Relaxed point defects in CaBiTaO5 (Pbca)

Each is one defect in a periodic cell, named by the atoms that it adds and removes. Nearby atoms may have rearranged, and its site needn't be the most stable one. Unless it was free, the lattice is the bulk crystal's, which may come from another functional.

O in place of one Ta atom (Bi16Ca16O81Ta15, charge +2, atomic moments summing to 0.9 μB), loosely relaxed in r2SCAN:
128
Lattice="-10.9639 0 0 -5.4819 0 10.4182 0 16.0822 0" pbc="T T T"
O -6.505 5.709 0.012
O -7.069 13.971 0.003
O -4.206 7.556 0.089
O -3.979 15.611 0.148
O -9.402 15.693 0.139
O -9.646 7.467 0.156
Ta -11.052 6.814 1.236
Ta -5.572 6.821 1.199
Ta -2.599 14.867 1.2
Ca -5.37 1.147 1.343
Ta -8.148 14.831 1.278
Ca -8.316 9.101 1.408
Ca -2.841 9.156 1.401
Ca -10.84 1.099 1.475
Bi -8.414 3.938 1.502
Bi -10.746 11.842 1.482
Bi -5.249 11.981 1.497
Bi -2.909 3.864 1.556
O -8.808 13.155 1.897
O -4.873 5.2 2.049
O -3.245 13.231 2.008
O -10.451 5.152 2.056
O -6.852 10.727 2.335
O -6.825 2.7 2.383
O -1.329 7.642 2.449
O -1.397 10.649 2.428
O -1.353 15.647 2.445
O -6.916 15.784 2.399
O -1.358 2.612 2.543
O -6.831 7.589 2.483
O -9.562 2.717 2.835
O -9.55 7.574 2.826
O -4.068 7.671 2.762
O -9.589 10.643 2.836
O -9.634 15.59 2.779
O -4.167 15.67 2.798
O -4.084 2.669 2.861
O -4.135 10.786 2.863
O -11.47 13.105 3.122
O -7.627 5.186 3.183
O -6.118 13.339 3.167
O -2.136 5.201 3.289
Bi -11.124 3.91 3.747
Bi -5.655 3.959 3.671
Bi -8.006 11.908 3.69
Bi -2.488 11.99 3.682
Ca -8.168 1.191 3.812
Ca -11.055 9.125 3.849
Ca -5.547 9.189 3.815
Ca -2.692 1.014 3.859
Ta -8.213 6.844 3.979
Ta -2.804 6.867 3.973
Ta -11.036 14.791 4.007
Ta -5.505 14.981 3.971
O -10.008 0.223 4.892
O -12.597 15.141 4.922
O -12.42 7.59 5.133
O -6.894 7.625 5.102
O -6.87 15.816 5.088
O -4.562 0.696 5.227
O -3.898 5.878 5.151
O -7.032 10.315 5.235
O -9.053 5.642 5.314
O -9.311 8.373 5.304
O -3.769 8.68 5.286
O -10.037 13.689 5.313
O -4.607 13.969 5.279
O -12.199 10.37 5.489
O -7.181 2.514 5.582
O -12.535 1.91 5.737
Ta -8.036 9.239 6.431
Ta -5.843 1.324 6.458
Ta -13.42 9.291 6.514
O -11.727 1.234 6.581
Bi -13.947 4.15 6.646
Ca -10.723 6.89 6.616
Ca -5.243 6.983 6.589
Ca -14.009 14.908 6.628
Ca -8.493 14.995 6.588
O -10.176 3.223 6.718
Bi -5.278 12.181 6.703
Bi -8.364 4.13 6.77
Bi -10.797 12.148 6.782
O -8.826 10.902 7.09
O -4.998 2.872 7.164
O -14.166 10.875 7.266
O -12.402 0.407 7.394
O -12.27 5.322 7.448
O -6.743 5.273 7.391
O -12.411 13.374 7.549
O -6.927 13.375 7.473
O -6.78 8.444 7.644
O -6.876 0.36 7.718
O -12.219 8.374 7.73
O -15.133 0.398 7.958
O -14.965 8.395 7.969
O -9.496 8.467 7.97
O -9.501 0.366 8.056
O -15.027 5.354 8.063
O -15.144 13.357 8.141
O -9.668 13.379 8.142
O -9.447 5.383 8.176
O -13.295 2.866 8.355
O -7.64 2.858 8.409
O -5.988 10.874 8.444
O -11.512 10.852 8.498
Bi -11.088 4.014 8.669
Bi -5.638 4.117 8.943
Bi -8.008 12.184 8.898
Ca -13.474 6.859 9.034
Ca -8.004 6.975 9.048
Bi -13.503 12.175 8.991
Ca -5.642 14.974 9.035
Ca -11.112 15.078 8.962
Ta -8.352 1.204 9.219
Ta -14.01 1.325 9.206
Ta -10.758 9.218 9.218
Ta -5.241 9.271 9.156
O -12.478 0.71 10.094
O -6.535 8.54 10.35
O -15.084 10.251 10.299
O -7.04 0.423 10.389
O -9.375 2.305 10.383
O -15.083 2.351 10.364
O -6.575 5.805 10.415
O -12.057 8.443 10.403
O -9.744 10.301 10.388
O -7.102 13.8 10.397

O in place of one Ta atom (Bi16Ca16O81Ta15, charge -2, atomic moments summing to 0.9 μB), loosely relaxed in r2SCAN:
128
Lattice="-10.9639 0 0 -5.4819 0 10.4182 0 16.0822 0" pbc="T T T"
O -3.944 2.261 0.044
O -1.177 5.8 0.021
O -1.528 13.83 0.014
O -9.708 7.514 0.096
O -4.202 7.505 0.125
O -3.953 15.587 0.156
O -7.256 0.662 0.287
Ta -11.102 6.846 1.197
Ta -5.564 6.813 1.238
Ta -2.54 14.884 1.22
Ta -8.086 14.992 1.208
Ca -10.813 1.099 1.36
Bi -8.452 3.788 1.394
Ca -8.322 9.142 1.4
Ca -2.837 9.159 1.419
Ca -5.311 1.067 1.461
Bi -10.68 12.009 1.492
Bi -5.19 11.957 1.544
Bi -2.981 3.842 1.558
O -10.437 5.166 1.944
O -8.631 13.191 1.9
O -4.94 5.164 1.99
O -3.207 13.229 1.97
O -6.796 2.664 2.336
O -6.822 10.703 2.338
O -1.343 10.726 2.318
O -1.328 2.65 2.433
O -6.835 7.62 2.438
O -1.364 7.638 2.449
O -1.307 15.722 2.418
O -9.518 15.607 2.531
O -6.754 15.584 2.526
O -9.591 7.622 2.747
O -9.538 2.665 2.844
O -4.117 7.624 2.758
O -9.573 10.709 2.832
O -4.037 15.641 2.809
O -4.068 10.74 2.883
O -4.068 2.653 2.955
O -11.415 13.198 3.121
O -7.686 5.179 3.244
O -2.173 5.186 3.275
O -5.916 13.184 3.293
Bi -11.108 3.967 3.647
Bi -7.976 11.982 3.649
Bi -5.757 3.876 3.745
Bi -2.378 12.024 3.674
Ca -8.088 1.049 3.771
Ca -11.071 9.152 3.793
Ca -5.587 9.163 3.802
Ca -2.557 1.005 3.859
Ta -8.342 6.808 3.969
Ta -2.876 6.816 4.009
Ta -5.333 14.887 4.012
Ta -10.762 14.969 4.085
O -9.783 0.215 4.997
O -12.369 15.287 4.972
O -12.469 7.521 5.111
O -6.997 7.533 5.106
O -6.779 2.28 5.244
O -9.411 5.8 5.166
O -3.933 5.796 5.188
O -9.809 13.689 5.179
O -6.676 15.633 5.173
O -4.342 0.529 5.266
O -9.381 8.538 5.293
O -3.881 8.529 5.279
O -12.452 10.276 5.251
O -6.958 10.274 5.275
O -4.351 13.863 5.273
O -12.282 2.333 5.432
O -11.335 1.909 6.324
Ta -5.702 1.205 6.435
Ta -13.524 9.284 6.44
Ta -8.029 9.257 6.429
Ca -10.811 6.922 6.615
Ca -5.323 6.932 6.614
Ca -8.507 15.056 6.572
Bi -8.391 4.144 6.688
Bi -10.745 12.174 6.682
Bi -5.232 12.21 6.693
Ca -13.864 15.019 6.651
O -10.689 3.008 6.833
Bi -13.989 4.104 6.774
O -5.075 2.941 7.105
O -14.206 10.886 7.199
O -8.73 10.858 7.202
O -6.841 5.364 7.515
O -12.363 13.376 7.504
O -6.904 13.408 7.491
O -6.984 0.445 7.647
O -12.357 5.381 7.579
O -12.298 8.439 7.658
O -6.824 8.409 7.666
O -4.367 0.531 7.92
O -15.036 8.411 7.942
O -9.568 8.4 7.981
O -12.714 0.203 8.098
O -9.588 0.41 8.068
O -9.611 5.284 8.063
O -15.08 5.353 8.146
O -15.118 13.41 8.113
O -9.633 13.39 8.071
O -7.792 2.894 8.441
O -13.256 2.86 8.492
O -11.487 10.875 8.499
O -5.996 10.877 8.456
Bi -5.717 4.084 8.941
Bi -7.99 12.196 8.891
Bi -11.285 4.157 8.959
Ca -13.531 6.943 9.016
Ca -8.064 6.909 9.002
Bi -13.454 12.255 8.964
Ca -11.092 15.006 8.952
Ca -5.7 14.995 8.955
Ta -13.918 1.112 9.185
Ta -8.404 1.223 9.212
Ta -10.779 9.262 9.195
Ta -5.27 9.269 9.177
O -7.039 0.451 10.328
O -12.083 8.465 10.345
O -15.097 10.24 10.289
O -14.905 15.629 10.328
O -15.048 2.397 10.377
O -12.048 5.753 10.391
O -6.584 8.522 10.362
O -9.712 10.256 10.388
O -12.542 13.945 10.381

O in place of one Ta atom (Bi16Ca16O81Ta15, charge -4, atomic moments summing to 0.9 μB), loosely relaxed in r2SCAN:
128
Lattice="-10.9639 0 0 -5.4819 0 10.4182 0 16.0822 0" pbc="T T T"
O -3.913 2.266 0.021
O -4.232 10.278 0.008
O -7.026 13.907 0.015
O -6.637 5.779 0.067
O -1.203 5.806 0.08
O -9.752 7.545 0.092
O -4.254 7.535 0.131
O -4.026 15.562 0.211
O -7.228 0.617 0.26
Ta -5.599 6.76 1.237
Ta -2.602 14.866 1.222
Ta -8.074 14.975 1.227
Ta -11.053 6.773 1.267
Bi -8.492 3.819 1.428
Ca -8.315 9.146 1.41
Ca -2.839 9.136 1.446
Ca -10.792 1.105 1.482
Ca -5.311 1.096 1.458
Bi -10.673 11.991 1.495
Bi -2.898 3.824 1.611
Bi -5.206 11.958 1.552
O -8.645 13.161 1.887
O -10.333 5.204 1.956
O -3.225 13.203 1.981
O -4.88 5.194 2.07
O -1.352 10.74 2.343
O -6.791 2.662 2.363
O -6.836 10.717 2.364
O -1.326 15.63 2.412
O -1.348 2.564 2.453
O -1.326 7.638 2.481
O -6.804 7.655 2.456
O -6.755 15.609 2.539
O -9.481 15.566 2.628
O -9.552 7.695 2.761
O -4.039 7.655 2.829
O -4.087 2.616 2.911
O -9.477 2.676 2.871
O -9.584 10.727 2.852
O -4.081 10.75 2.92
O -4.047 15.627 2.855
O -11.381 13.202 3.181
O -7.619 5.212 3.268
O -2.096 5.178 3.297
O -5.95 13.193 3.279
Bi -5.723 3.849 3.736
Bi -7.983 12.001 3.663
Bi -2.407 12.013 3.711
Ca -8.109 1.061 3.776
Ca -11.076 9.167 3.808
Ca -5.572 9.151 3.822
Ca -2.565 1.035 3.96
Ta -8.326 6.82 3.953
Ta -2.806 6.784 4
Ta -5.362 14.885 4.046
Ta -10.925 14.965 4.025
Bi -11.21 3.554 4.072
O -10.987 1.068 4.228
O -12.507 15.049 4.974
O -10 0.412 5.12
O -9.452 5.862 5.118
O -12.485 7.599 5.143
O -7.02 7.566 5.139
O -6.772 2.216 5.231
O -3.872 5.801 5.231
O -9.846 13.858 5.229
O -6.758 15.578 5.172
O -4.395 0.454 5.301
O -12.997 2.828 5.282
O -9.402 8.607 5.32
O -12.467 10.318 5.267
O -6.956 10.309 5.258
O -4.414 13.819 5.304
O -3.927 8.593 5.366
Ta -8.02 9.287 6.429
Ta -5.707 1.218 6.456
Ta -13.514 9.285 6.466
O -10.378 3.27 6.594
Bi -8.408 4.224 6.556
Ca -10.783 6.96 6.617
Ca -5.295 6.958 6.644
Bi -13.985 4.076 6.739
Bi -10.731 12.231 6.676
Ca -13.92 14.98 6.717
Ca -8.464 15.002 6.667
Bi -5.235 12.177 6.753
O -5.055 2.943 7.087
O -14.182 10.897 7.245
O -8.7 10.916 7.174
O -12.333 5.347 7.457
O -12.364 13.367 7.539
O -6.899 13.399 7.536
O -6.784 5.476 7.619
O -6.954 0.414 7.663
O -12.275 8.435 7.678
O -6.786 8.474 7.666
O -4.367 0.521 7.969
O -9.512 5.441 8.012
O -15.008 8.423 7.999
O -9.533 8.465 7.993
O -12.729 0.147 8.092
O -9.544 0.375 8.106
O -9.628 13.4 8.106
O -15.058 5.376 8.206
O -15.118 13.385 8.173
O -13.267 2.806 8.413
O -7.778 2.901 8.352
Bi -11.058 3.934 8.487
O -11.443 10.895 8.486
O -5.984 10.906 8.53
Bi -5.758 4.17 8.94
Bi -7.996 12.171 8.93
Ca -13.5 6.897 9.039
Ca -8.046 6.95 9.026
Bi -13.429 12.228 8.993
Ca -11.117 15.035 8.981
Ca -5.694 15.002 9.019
Ta -13.904 1.126 9.183
Ta -8.362 1.271 9.191
Ta -10.774 9.274 9.22
Ta -5.273 9.258 9.229
O -12.13 8.545 10.332
O -6.649 8.58 10.344
O -7.06 0.457 10.351
O -15.001 2.326 10.412
O -15.135 10.277 10.365
O -7.077 13.82 10.415
O -14.915 15.578 10.4

O in place of one Bi atom (Bi15Ca16O81Ta16, charge +1), loosely relaxed in r2SCAN:
128
Lattice="-10.9639 0 0 -5.4819 0 10.4182 0 16.0822 0" pbc="T T T"
O -6.691 5.769 0.036
O -9.773 7.53 0.045
O -1.22 5.833 0.059
O -4.282 7.544 0.111
O -4.415 10.297 0.054
O -6.942 13.848 0.097
O -9.369 15.579 0.076
O -3.94 15.635 0.079
Ta -5.657 6.823 1.216
Ta -11.133 6.872 1.22
Ta -8.014 14.887 1.242
Ta -2.55 14.92 1.183
Ca -2.904 9.12 1.346
Ca -8.395 9.161 1.312
Ca -10.794 1.101 1.422
Ca -5.313 1.133 1.415
Bi -8.46 3.924 1.507
Bi -2.965 3.93 1.542
Bi -5.281 11.936 1.494
O -10.969 11.269 1.884
O -10.45 5.248 2.005
O -4.968 5.207 2.014
O -8.662 13.313 2.031
O -3.253 13.259 1.959
O -6.834 2.695 2.339
O -6.934 10.741 2.316
O -1.265 10.828 2.335
O -1.34 2.683 2.365
O -6.896 7.677 2.409
O -1.42 7.695 2.462
O -12.218 15.54 2.502
O -6.702 15.62 2.538
O -9.642 7.727 2.75
O -4.16 7.68 2.747
O -9.947 10.722 2.724
O -4.025 15.713 2.718
O -9.536 15.724 2.767
O -9.558 2.705 2.9
O -4.078 2.701 2.923
O -4.045 10.802 2.908
O -7.719 5.226 3.202
O -2.214 5.24 3.226
O -6.027 13.142 3.417
Bi -8.062 12.075 3.633
Bi -11.188 3.936 3.717
Bi -5.72 3.904 3.725
Bi -2.535 12.169 3.703
Ca -8.054 1.107 3.811
Ca -2.558 1.102 3.836
Ca -5.675 9.169 3.8
Ta -8.403 6.857 3.948
Ca -11.187 9.083 3.908
Ta -5.242 14.845 3.94
Ta -2.941 6.864 3.978
O -11.693 13.201 4.021
Ta -10.757 14.95 4.074
O -3.821 13.646 4.811
O -9.454 5.846 5.146
O -3.963 5.79 5.137
O -12.573 7.644 5.142
O -7.056 7.578 5.077
O -12.773 10.458 5.108
O -9.542 13.868 5.057
O -6.572 2.108 5.221
O -6.529 15.412 5.21
O -12.1 15.73 5.196
O -4.246 0.278 5.284
O -9.766 0.458 5.29
O -12.186 2.294 5.311
O -3.997 8.515 5.257
O -9.417 8.626 5.299
O -6.919 10.329 5.347
Ta -13.647 9.258 6.416
Ta -8.036 9.293 6.446
Ta -5.571 1.106 6.466
Ta -11.133 1.206 6.453
Ca -10.827 6.945 6.623
Ca -5.38 6.901 6.576
Ca -13.784 14.918 6.596
Bi -13.934 4.108 6.71
Bi -8.472 4.123 6.706
Bi -5.307 12.115 6.709
Bi -10.73 12.197 6.709
Ca -8.323 14.953 6.653
O -10.43 2.845 7.198
O -4.953 2.775 7.208
O -14.272 10.881 7.213
O -8.755 10.876 7.237
O -6.838 5.324 7.529
O -12.314 5.352 7.524
O -12.33 13.397 7.545
O -12.326 8.511 7.607
O -6.879 13.351 7.57
O -12.338 0.4 7.71
O -6.832 0.365 7.698
O -6.855 8.389 7.66
O -15.04 8.383 7.855
O -15.062 0.35 7.953
O -9.602 0.404 7.958
O -9.608 8.429 8.002
O -15.097 13.397 7.998
O -15.065 5.324 8.075
O -9.573 5.354 8.065
O -9.595 13.398 8.092
O -13.19 2.834 8.439
O -7.716 2.821 8.406
O -11.498 10.916 8.417
O -5.992 10.857 8.353
Bi -11.201 4.125 8.91
Bi -5.718 4.105 8.897
Bi -13.529 12.172 8.929
Ca -13.56 6.913 8.98
Ca -8.086 6.925 9.004
Bi -7.985 12.167 8.956
Ca -5.576 14.91 9.046
Ca -11.092 14.963 9.024
Ta -13.864 1.196 9.215
Ta -8.398 1.218 9.214
Ta -10.858 9.271 9.166
Ta -5.237 9.262 9.153
O -14.945 10.243 10.058
O -12.173 8.476 10.277
O -12.52 0.521 10.4
O -7.061 0.505 10.412
O -14.937 2.239 10.362
O -9.441 2.277 10.367
O -6.585 8.635 10.375
O -7.116 13.863 10.373

O in place of one Bi atom (Bi15Ca16O81Ta16, charge +3, atomic moments summing to 1.7 μB), loosely relaxed in r2SCAN:
128
Lattice="-10.9639 0 0 -5.4819 0 10.4182 0 16.0822 0" pbc="T T T"
O -1.665 0.478 0.016
O -6.663 5.787 0.039
O -9.703 7.778 0.034
O -4.38 10.341 0.015
O -4.276 7.608 0.072
O -4.021 15.547 0.095
O -9.521 15.564 0.12
Ta -5.618 6.828 1.217
Ta -11.025 6.955 1.221
Ta -8.18 14.801 1.218
Ta -2.605 14.906 1.198
Ca -2.871 9.139 1.332
Ca -8.307 9.217 1.288
Ca -10.829 1.086 1.423
Ca -5.377 1.072 1.368
Bi -8.459 3.894 1.5
Bi -2.975 3.9 1.52
Bi -5.244 11.922 1.482
O -10.944 11.281 1.864
O -4.94 5.2 1.995
O -10.409 5.3 1.975
O -8.68 13.187 2.013
O -3.289 13.267 2.025
O -6.842 2.651 2.328
O -1.201 10.831 2.284
O -1.345 2.681 2.361
O -6.846 7.684 2.417
O -1.356 7.71 2.425
O -6.882 10.719 2.356
O -6.764 15.477 2.418
O -12.231 15.511 2.529
O -9.945 10.683 2.608
O -4.117 7.665 2.723
O -9.564 7.762 2.736
O -9.52 15.605 2.743
O -4.074 15.735 2.737
O -4.031 10.753 2.844
O -9.573 2.692 2.89
O -4.088 2.683 2.87
O -7.678 5.232 3.207
O -2.21 5.236 3.188
O -6.025 13.109 3.464
Bi -11.189 3.938 3.697
Bi -5.725 3.89 3.695
Bi -7.951 12.074 3.657
Ca -8.07 1.068 3.787
Ca -2.595 1.126 3.838
Ca -5.632 9.159 3.808
Ta -8.344 6.868 3.948
Ca -11.146 9.062 3.915
Bi -2.657 12.208 3.852
Ta -5.305 14.885 3.949
Ta -2.929 6.832 3.973
O -11.703 13.148 3.992
Ta -10.831 14.928 4.062
O -3.985 13.769 4.935
O -3.957 5.785 5.137
O -9.424 5.895 5.135
O -7.033 7.618 5.128
O -12.639 10.378 5.123
O -9.672 13.791 5.135
O -6.648 15.497 5.124
O -9.817 0.401 5.249
O -12.55 7.606 5.153
O -3.948 8.51 5.239
O -12.152 15.704 5.194
O -4.332 0.364 5.296
O -6.684 2.171 5.258
O -12.167 2.289 5.29
O -9.356 8.7 5.296
O -6.832 10.371 5.412
Ta -13.568 9.226 6.363
Ta -11.143 1.196 6.452
Ta -5.648 1.181 6.474
Ta -7.988 9.307 6.469
Ca -10.796 6.94 6.636
Ca -5.342 6.911 6.601
Bi -10.692 12.207 6.62
Ca -13.854 14.986 6.607
Ca -8.367 14.967 6.635
Bi -8.466 4.128 6.711
Bi -5.351 12.126 6.662
Bi -13.928 4.103 6.75
O -14.254 10.918 7.092
O -10.426 2.818 7.203
O -4.972 2.799 7.232
O -8.743 10.902 7.21
O -12.409 13.328 7.44
O -6.836 5.342 7.533
O -12.309 5.356 7.533
O -6.892 13.376 7.543
O -12.25 8.554 7.623
O -12.366 0.387 7.698
O -6.878 0.365 7.698
O -6.735 8.481 7.74
O -14.974 8.435 7.85
O -15.108 0.346 7.987
O -9.647 0.363 7.955
O -9.554 8.484 7.994
O -15.056 5.343 8.111
O -9.567 5.367 8.075
O -15.11 13.316 8.116
O -9.639 13.382 8.076
O -7.736 2.82 8.42
O -5.928 10.946 8.396
O -13.186 2.801 8.465
O -11.676 10.997 8.624
Bi -13.541 12.092 8.789
Bi -11.186 4.13 8.916
Bi -5.726 4.158 8.928
Ca -13.529 6.926 8.988
Ca -8.07 6.94 8.986
Bi -7.997 12.191 8.96
Ca -11.164 14.902 9.017
Ta -5.175 9.345 9.107
Ca -5.654 14.919 9.059
Ta -13.882 1.161 9.21
Ta -8.44 1.213 9.19
Ta -10.845 9.26 9.19
O -14.646 10.521 9.876
O -12.826 13.576 10.222
O -9.508 2.24 10.341
O -12.135 8.467 10.293
O -12.601 0.278 10.366
O -14.89 2.203 10.413
O -6.547 5.987 10.384
O -6.473 8.852 10.389
O -7.163 13.838 10.396

O in place of one Bi atom (Bi15Ca16O81Ta16, charge -1), loosely relaxed in r2SCAN:
128
Lattice="-10.9639 0 0 -5.4819 0 10.4182 0 16.0822 0" pbc="T T T"
O -6.658 5.797 0.018
O -1.202 5.834 0.02
O -7.029 13.876 0.036
O -9.717 7.503 0.072
O -4.239 7.545 0.091
O -9.411 15.646 0.065
O -3.959 15.641 0.113
Ta -11.114 6.863 1.199
Ta -5.628 6.853 1.205
Ta -8.082 14.887 1.23
Ta -2.605 14.881 1.233
Ca -8.387 9.146 1.328
Ca -2.864 9.138 1.349
Ca -10.828 1.111 1.407
Ca -5.348 1.118 1.41
Bi -8.473 3.922 1.495
Bi -2.985 3.924 1.507
Bi -5.244 11.922 1.537
O -10.948 11.175 1.89
O -10.471 5.207 1.964
O -4.977 5.199 1.978
O -8.728 13.293 1.985
O -3.273 13.251 2.028
O -6.845 2.697 2.331
O -1.356 2.699 2.343
O -6.951 10.73 2.327
O -1.411 7.647 2.448
O -6.88 7.662 2.42
O -12.222 10.708 2.418
O -1.363 15.694 2.447
O -6.825 15.677 2.468
O -9.621 7.647 2.743
O -4.148 7.649 2.727
O -9.869 10.625 2.733
O -4.061 10.696 2.808
O -9.593 15.713 2.753
O -4.108 15.705 2.761
O -9.577 2.709 2.878
O -4.094 2.701 2.88
O -7.714 5.208 3.211
O -2.242 5.2 3.222
O -6.071 13.194 3.316
Bi -8.14 12.032 3.576
O -11.652 13.307 3.564
Bi -11.209 3.938 3.697
Bi -5.728 3.923 3.698
Ca -8.087 1.108 3.809
Ca -2.594 1.117 3.816
Ca -5.625 9.177 3.785
Bi -2.464 12.061 3.78
Ca -11.138 9.023 3.887
Ta -8.367 6.849 3.97
Ta -2.926 6.84 3.978
Ta -10.803 14.888 4.034
Ta -5.326 14.861 3.984
O -3.981 5.79 5.131
O -12.507 7.498 5.131
O -6.989 7.553 5.074
O -4.181 13.84 5.088
O -9.409 5.824 5.169
O -3.88 8.537 5.221
O -9.642 13.886 5.154
O -6.643 15.578 5.159
O -12.124 15.697 5.173
O -9.758 0.543 5.321
O -4.295 0.494 5.296
O -6.695 2.239 5.262
O -12.198 2.299 5.281
O -9.348 8.569 5.265
O -12.443 10.277 5.287
O -6.906 10.313 5.321
Ta -11.149 1.219 6.435
Ta -5.648 1.199 6.444
Ta -13.536 9.247 6.43
Ta -8.009 9.293 6.432
Ca -10.804 6.913 6.631
Ca -5.349 6.913 6.585
Ca -13.841 14.978 6.615
Bi -13.939 4.113 6.711
Bi -8.472 4.115 6.706
Bi -10.716 12.198 6.715
Bi -5.265 12.163 6.681
Ca -8.352 14.984 6.653
O -10.454 2.849 7.205
O -4.976 2.835 7.205
O -14.233 10.873 7.164
O -8.734 10.875 7.218
O -12.309 5.337 7.527
O -6.836 5.336 7.517
O -12.345 13.402 7.512
O -6.872 13.379 7.538
O -12.373 0.41 7.691
O -6.877 0.393 7.685
O -12.3 8.425 7.659
O -6.834 8.4 7.652
O -15.041 8.365 7.87
O -15.112 0.386 7.96
O -9.632 0.393 7.981
O -9.575 8.417 7.962
O -15.057 5.34 8.081
O -9.571 5.344 8.092
O -15.102 13.397 8.052
O -9.603 13.384 8.134
O -7.726 2.847 8.429
O -13.215 2.855 8.432
O -11.49 10.882 8.396
O -5.963 10.87 8.369
Bi -11.204 4.121 8.924
Bi -5.722 4.131 8.908
Bi -13.512 12.169 8.925
Ca -13.543 6.917 8.989
Ca -8.066 6.933 8.986
Bi -7.954 12.177 8.956
Ca -11.118 14.977 9.025
Ca -5.621 14.951 9.04
Ta -5.21 9.281 9.14
Ta -13.893 1.213 9.206
Ta -8.409 1.224 9.21
Ta -10.797 9.269 9.16
O -14.876 10.219 10.036
O -12.526 0.548 10.347
O -7.054 0.532 10.348
O -12.099 8.51 10.329
O -14.945 2.281 10.365
O -9.462 2.282 10.372
O -6.532 8.605 10.373
O -9.759 10.309 10.356
O -7.14 13.883 10.382

O in place of one Bi atom (Bi15Ca16O81Ta16, charge -3), loosely relaxed in r2SCAN:
128
Lattice="-10.9639 0 0 -5.4819 0 10.4182 0 16.0822 0" pbc="T T T"
O -6.698 5.783 0.038
O -1.211 5.811 0.01
O -9.444 15.71 0.032
O -9.721 7.496 0.085
O -4.268 7.505 0.123
O -3.97 15.661 0.098
Ta -11.132 6.865 1.203
Ta -5.673 6.858 1.223
Ta -8.115 14.937 1.197
Ta -2.607 14.883 1.205
Ca -10.842 1.142 1.384
Ca -5.361 1.14 1.397
Ca -8.4 9.189 1.416
Ca -2.876 9.177 1.405
Bi -5.24 11.999 1.449
Bi -8.488 3.959 1.505
Bi -3.005 3.957 1.524
O -10.515 5.149 1.913
O -8.752 13.343 1.894
O -5.009 5.201 1.988
O -3.229 13.26 1.97
O -6.908 10.835 2.189
O -6.855 2.72 2.338
O -1.382 2.709 2.329
O -6.938 7.651 2.443
O -6.859 15.741 2.426
O -1.38 15.732 2.406
O -1.46 7.577 2.451
O -1.497 10.517 2.494
O -9.672 10.721 2.627
O -9.71 7.544 2.743
O -9.614 15.737 2.73
O -4.109 15.717 2.746
O -4.193 7.654 2.76
O -4.237 10.767 2.806
O -9.594 2.71 2.86
O -4.119 2.713 2.875
O -7.74 5.209 3.221
O -6.013 13.288 3.184
O -2.285 5.186 3.263
O -11.619 13.307 3.406
Bi -8.118 12.042 3.503
Bi -2.419 11.895 3.644
Bi -5.755 3.946 3.704
Bi -11.221 3.953 3.683
O -8.944 9.944 3.731
Ca -8.11 1.122 3.795
Ca -2.606 1.128 3.79
Ca -11.102 9.203 3.775
Ca -5.67 9.213 3.77
Ta -8.416 6.869 4.011
Ta -2.903 6.898 3.98
Ta -10.84 14.861 3.975
Ta -5.348 14.892 3.963
O -9.438 5.706 5.138
O -6.956 7.516 5.058
O -12.482 7.553 5.123
O -6.692 15.635 5.11
O -12.147 15.684 5.129
O -3.932 5.848 5.185
O -3.831 8.61 5.2
O -9.713 13.911 5.162
O -4.326 13.905 5.18
O -9.765 0.591 5.315
O -4.312 0.562 5.267
O -12.223 2.302 5.262
O -6.736 2.279 5.257
O -9.327 8.288 5.423
O -12.293 10.299 5.434
O -6.773 10.249 5.464
Ta -11.169 1.227 6.41
Ta -5.672 1.223 6.417
Ta -13.486 9.268 6.443
Ta -8.004 9.248 6.451
Ca -10.799 6.919 6.618
Ca -5.354 6.938 6.591
Ca -13.847 14.965 6.594
Ca -8.365 14.98 6.624
Bi -8.482 4.119 6.687
Bi -13.965 4.15 6.679
Bi -5.249 12.13 6.658
Bi -10.738 12.175 6.709
O -10.48 2.855 7.196
O -4.996 2.855 7.183
O -8.755 10.836 7.207
O -14.221 10.866 7.197
O -12.327 5.345 7.515
O -6.848 5.344 7.504
O -12.359 13.391 7.511
O -6.879 13.354 7.487
O -12.382 0.396 7.661
O -6.887 0.389 7.655
O -12.312 8.399 7.701
O -6.871 8.369 7.692
O -15.123 0.397 7.916
O -15.062 8.368 7.885
O -9.637 0.397 7.961
O -9.602 8.403 8.027
O -15.068 5.346 8.088
O -9.584 5.337 8.09
O -15.11 13.389 8.072
O -9.606 13.381 8.127
O -7.73 2.847 8.423
O -13.222 2.863 8.392
O -11.5 10.881 8.416
O -5.971 10.854 8.391
Bi -11.228 4.12 8.906
Bi -5.739 4.139 8.91
Bi -7.953 12.178 8.934
Ca -13.558 6.931 9.009
Ca -8.098 6.923 9.021
Bi -13.521 12.188 8.953
Ca -11.113 14.984 8.99
Ca -5.622 14.966 8.995
Ta -13.923 1.244 9.177
Ta -8.427 1.237 9.2
Ta -10.818 9.265 9.192
Ta -5.213 9.275 9.172
O -14.899 10.218 10.075
O -12.54 0.625 10.314
O -7.053 0.568 10.314
O -14.989 2.323 10.311
O -7.144 13.924 10.314
O -9.483 2.301 10.354
O -12.114 8.497 10.373
O -6.535 8.562 10.399
O -9.75 10.296 10.352
O -12.553 13.955 10.381
